Relaxed structures: R-3m RbYS2(10-11) on Fd-3m Si(100)

4 cells of RbYS2(10-11) on 8 of Si(100), with [01-1-1] along [011]; the film is strained by −1.8% and −3.7% in the plane and +1.5% along its normal. The learned potential PET-MAD placed the film on the substrate, for up to three pairs of terminations. DFT then relaxed up to 6 Å on each side of the interface, with the rest of the substrate held and the rest of the film rigid, and the same atoms of each slab alone.

The interface (16 H, 24 Rb, 48 S, 136 Si and 24 Y atoms), relaxed in r2SCAN+rVV10:
248
Lattice="-7.6806 0 0 -3.8403 -15.3612 0 0 0 60.48" pbc="T T F"
H -9.598 -13.702 7.573
H -5.758 -13.702 7.573
H -9.598 -9.861 7.573
H -5.758 -9.861 7.573
H -5.758 -6.021 7.573
H -1.918 -6.021 7.573
H -5.758 -2.181 7.573
H -1.918 -2.181 7.573
H -9.606 -11.671 8.723
H -5.766 -11.671 8.723
H -9.606 -7.83 8.723
H -5.766 -7.83 8.723
H -5.766 -3.99 8.723
H -1.926 -3.99 8.723
H -5.766 -0.15 8.723
H -1.926 -0.15 8.723
Si -9.601 -13.138 8.947
Si -5.761 -13.138 8.947
Si -9.601 -9.298 8.947
Si -5.761 -9.298 8.947
Si -5.761 -5.457 8.947
Si -1.92 -5.457 8.947
Si -5.761 -1.617 8.947
Si -1.92 -1.617 8.947
Si -7.682 -13.466 10.238
Si -3.842 -13.466 10.238
Si -7.682 -9.625 10.238
Si -3.842 -9.625 10.238
Si -7.682 -5.785 10.238
Si -3.842 -5.785 10.238
Si -7.682 -1.945 10.238
Si -3.842 -1.945 10.238
Si -7.68 -11.543 11.594
Si -3.84 -11.543 11.594
Si -7.68 -7.703 11.594
Si -3.84 -7.703 11.594
Si -7.68 -3.863 11.594
Si -3.84 -3.863 11.594
Si -7.68 -0.022 11.594
Si -3.84 -0.022 11.594
Si -9.601 -15.359 12.95
Si -5.761 -15.359 12.95
Si -9.601 -11.519 12.95
Si -5.761 -11.519 12.95
Si -5.761 -7.679 12.95
Si -1.921 -7.679 12.95
Si -5.761 -3.838 12.95
Si -1.921 -3.838 12.95
Si -9.601 -13.441 14.305
Si -5.76 -13.441 14.305
Si -9.601 -9.601 14.305
Si -5.76 -9.601 14.305
Si -5.76 -5.76 14.305
Si -1.92 -5.76 14.305
Si -5.76 -1.92 14.305
Si -1.92 -1.92 14.305
Si -7.681 -13.441 15.663
Si -3.84 -13.441 15.663
Si -7.681 -9.601 15.663
Si -3.84 -9.601 15.663
Si -7.681 -5.76 15.663
Si -3.84 -5.76 15.663
Si -7.681 -1.92 15.663
Si -3.84 -1.92 15.663
Si -7.681 -11.521 17.02
Si -3.84 -11.521 17.02
Si -7.681 -7.681 17.02
Si -3.84 -7.681 17.02
Si -7.681 -3.84 17.02
Si -3.84 -3.84 17.02
Si -3.84 0 17.02
Si 0 0 17.02
Si -9.601 -11.521 18.378
Si -5.76 -11.521 18.378
Si -5.76 -7.681 18.378
Si -1.92 -7.681 18.378
Si -5.76 -3.84 18.378
Si -1.92 -3.84 18.378
Si -5.76 0 18.378
Si -1.92 0 18.378
Si -9.601 -13.441 19.736
Si -5.76 -13.441 19.736
Si -9.601 -9.601 19.736
Si -5.76 -9.601 19.736
Si -5.76 -5.76 19.736
Si -1.92 -5.76 19.736
Si -5.76 -1.92 19.736
Si -1.92 -1.92 19.736
Si -7.681 -13.441 21.094
Si -3.84 -13.441 21.094
Si -7.681 -9.601 21.094
Si -3.84 -9.601 21.094
Si -7.681 -5.76 21.094
Si -3.84 -5.76 21.094
Si -7.681 -1.92 21.094
Si -3.84 -1.92 21.094
Si -7.681 -11.521 22.451
Si -3.84 -11.521 22.451
Si -7.681 -7.681 22.451
Si -3.84 -7.681 22.451
Si -7.681 -3.84 22.451
Si -3.84 -3.84 22.451
Si -3.84 0 22.451
Si 0 0 22.451
Si -9.601 -11.521 23.809
Si -5.76 -11.521 23.809
Si -5.76 -7.681 23.809
Si -1.92 -7.681 23.809
Si -5.76 -3.84 23.809
Si -1.92 -3.84 23.809
Si -5.76 0 23.809
Si -1.92 0 23.809
Si -9.601 -13.441 25.167
Si -5.76 -13.441 25.167
Si -9.601 -9.601 25.167
Si -5.76 -9.601 25.167
Si -5.76 -5.76 25.167
Si -1.92 -5.76 25.167
Si -5.76 -1.92 25.167
Si -1.92 -1.92 25.167
Si -7.7 -13.537 26.547
Si -3.814 -13.362 26.518
Si -7.676 -9.688 26.522
Si -3.839 -9.542 26.537
Si -7.686 -5.773 26.456
Si -7.671 -1.874 26.467
Si -3.862 -5.748 26.597
Si -3.848 -1.928 26.607
Si -7.754 -3.825 27.728
Si -11.418 -15.307 27.793
Si -7.686 -7.707 27.756
Si -7.597 -11.645 27.9
Si -3.796 -11.43 27.903
Si -3.887 -7.673 27.986
Si -4 -3.841 28.016
Si -3.84 -0.032 28.048
Si -5.58 -15.208 29.179
Si -9.52 -11.522 29.248
Si -9.535 -7.657 29.213
Si -1.926 -3.81 29.16
Si -5.681 -11.623 29.299
Si -5.902 -7.727 29.254
Si -6.07 -3.846 29.308
Si -5.843 -0.106 29.402
Si -1.327 -1.836 30.299
Si -8.703 -9.533 30.379
Si -8.877 -5.705 30.365
Si -6.364 -9.687 30.511
Si -10.004 -13.43 30.554
Si -6.506 -5.865 30.567
Si -4.95 -13.482 30.708
Si -6.624 -1.978 30.773
Rb -3.732 -10.695 31.912
Rb -4.417 -4.002 32.045
S -2.635 -1.522 32.09
S -8.504 -13.09 32.262
S -9.045 -8.999 32.535
S -1.825 -5.369 32.457
Y -5.973 -14.483 33.316
Y -7.094 -10.728 33.303
Y -7.448 -6.821 33.32
Y -8.346 -2.9 33.329
S -5.023 -12.19 34.303
S -5.726 -8.562 34.295
S -7.739 -0.529 34.342
S -6.512 -4.527 34.432
Rb -4.864 -1.833 34.801
Rb -3.82 -6.007 34.999
Rb -9.844 -13.438 35.089
Rb -3.006 -9.674 35.202
S -2.077 -3.29 35.723
S -8.749 -7.125 35.82
S -7.001 -14.798 35.877
S -7.958 -10.969 35.915
Y -6.803 -8.666 36.838
Y -7.754 -4.811 36.845
Y -1.068 -0.978 36.829
Y -5.9 -12.506 36.861
S -3.807 -14.021 37.798
S -4.767 -10.181 37.798
S -5.727 -6.341 37.798
S -6.687 -2.5 37.798
Rb -8.718 -15.317 38.597
Rb -9.678 -11.477 38.597
Rb -2.957 -7.636 38.597
Rb -3.917 -3.796 38.597
S -6.907 -12.774 39.394
S -7.867 -8.933 39.394
S -8.827 -5.093 39.394
S -2.106 -1.253 39.394
Y -4.867 -14.293 40.354
Y -5.827 -10.453 40.354
Y -6.788 -6.613 40.354
Y -7.748 -2.772 40.354
S -3.79 -11.969 41.314
S -4.75 -8.128 41.314
S -5.71 -4.288 41.314
S -6.67 -0.448 41.314
Rb -8.701 -13.264 42.114
Rb -9.661 -9.424 42.114
Rb -2.941 -5.584 42.114
Rb -3.901 -1.744 42.114
S -5.93 -14.561 42.911
S -6.89 -10.721 42.911
S -7.85 -6.881 42.911
S -1.13 -3.04 42.911
Y -4.851 -12.241 43.87
Y -5.811 -8.4 43.87
Y -6.771 -4.56 43.87
Y -7.731 -0.72 43.87
S -10.494 -13.756 44.831
S -3.774 -9.916 44.831
S -4.734 -6.076 44.831
S -5.694 -2.235 44.831
Rb -7.724 -15.052 45.631
Rb -8.684 -11.212 45.631
Rb -1.964 -7.372 45.631
Rb -2.924 -3.531 45.631
S -5.913 -12.509 46.428
S -6.874 -8.668 46.428
S -7.834 -4.828 46.428
S -1.113 -0.988 46.428
Y -3.865 -14.04 47.382
Y -4.844 -10.2 47.39
Y -5.785 -6.359 47.382
Y -6.764 -2.519 47.39
S -10.389 -11.691 48.245
S -4.628 -4.011 48.245
S -3.672 -7.875 48.256
S -5.592 -0.195 48.256
Rb -7.585 -13.029 49.257
Rb -8.579 -9.12 49.314
Rb -1.825 -5.348 49.257
Rb -2.818 -1.439 49.314
S -4.788 -14.302 49.966
S -5.808 -10.454 50.025
S -6.708 -6.621 49.966
S -7.728 -2.773 50.025
Y -3.606 -11.957 50.72
Y -5.526 -4.276 50.72
Y -4.527 -8.083 50.762
Y -6.447 -0.402 50.762
S -9.473 -13.507 51.864
S -2.82 -9.737 51.931
S -3.713 -5.827 51.864
S -4.74 -2.056 51.931
Rb -7.782 -11.05 52.922
Rb -2.022 -3.37 52.922

The strained slab of R-3m RbYS2(10-11) alone (24 Rb, 48 S and 24 Y atoms), relaxed in r2SCAN+rVV10:
96
Lattice="-7.6806 0 0 -3.8403 -15.3612 0 0 0 35.84" pbc="T T F"
Rb -10.572 -11.639 7.111
Rb -4.811 -3.956 7.112
S -7.856 -12.95 8.107
S -2.094 -5.269 8.106
S -8.878 -9.173 8.167
S -3.117 -1.492 8.168
Y -6.146 -14.601 9.284
Y -7.074 -10.727 9.318
Y -8.066 -6.92 9.284
Y -1.312 -3.047 9.319
S -4.874 -12.231 10.014
S -6.793 -4.551 10.014
S -5.896 -8.384 10.077
S -7.815 -0.703 10.078
Rb -9.789 -13.57 10.734
Rb -4.027 -5.892 10.73
Rb -3.098 -9.656 10.784
Rb -5.017 -1.979 10.787
S -7.015 -14.812 11.78
S -7.979 -10.998 11.788
S -8.935 -7.131 11.78
S -2.218 -3.318 11.788
Y -5.846 -12.489 12.659
Y -6.823 -8.65 12.663
Y -7.766 -4.808 12.659
Y -1.063 -0.969 12.663
S -3.817 -14.018 13.61
S -4.777 -10.177 13.61
S -5.737 -6.337 13.61
S -6.697 -2.497 13.61
Rb -8.728 -15.313 14.41
Rb -9.688 -11.473 14.41
Rb -2.967 -7.633 14.41
Rb -3.927 -3.793 14.41
S -6.917 -12.77 15.207
S -7.877 -8.93 15.207
S -8.837 -5.089 15.207
S -2.116 -1.249 15.207
Y -4.878 -14.29 16.166
Y -5.838 -10.45 16.166
Y -6.798 -6.609 16.166
Y -7.758 -2.769 16.166
S -3.8 -11.965 17.127
S -4.76 -8.125 17.127
S -5.72 -4.284 17.127
S -6.681 -0.444 17.127
Rb -8.711 -13.261 17.927
Rb -9.671 -9.421 17.927
Rb -2.951 -5.58 17.927
Rb -3.911 -1.74 17.927
S -5.94 -14.558 18.724
S -6.9 -10.717 18.724
S -7.86 -6.877 18.724
S -1.14 -3.037 18.724
Y -4.861 -12.237 19.683
Y -5.821 -8.397 19.683
Y -6.781 -4.557 19.683
Y -7.741 -0.716 19.683
S -10.504 -13.753 20.644
S -3.784 -9.912 20.644
S -4.744 -6.072 20.644
S -5.704 -2.232 20.644
Rb -7.735 -15.049 21.443
Rb -8.694 -11.208 21.443
Rb -1.974 -7.368 21.443
Rb -2.934 -3.528 21.443
S -5.924 -12.505 22.241
S -6.884 -8.665 22.241
S -7.844 -4.824 22.241
S -1.123 -0.984 22.241
Y -3.875 -14.036 23.194
Y -4.854 -10.196 23.203
Y -5.795 -6.356 23.194
Y -6.774 -2.515 23.203
S -10.399 -11.688 24.058
S -3.682 -7.872 24.068
S -4.638 -4.007 24.058
S -5.602 -0.191 24.068
Rb -7.595 -13.025 25.07
Rb -8.589 -9.116 25.127
Rb -1.835 -5.345 25.07
Rb -2.828 -1.435 25.127
S -4.798 -14.298 25.779
S -5.818 -10.45 25.837
S -6.718 -6.618 25.779
S -7.738 -2.769 25.837
Y -3.616 -11.953 26.532
Y -5.536 -4.273 26.532
Y -4.537 -8.079 26.575
Y -6.458 -0.398 26.575
S -9.483 -13.504 27.676
S -2.83 -9.733 27.744
S -3.723 -5.823 27.676
S -4.75 -2.053 27.744
Rb -7.793 -11.047 28.735
Rb -2.032 -3.366 28.735
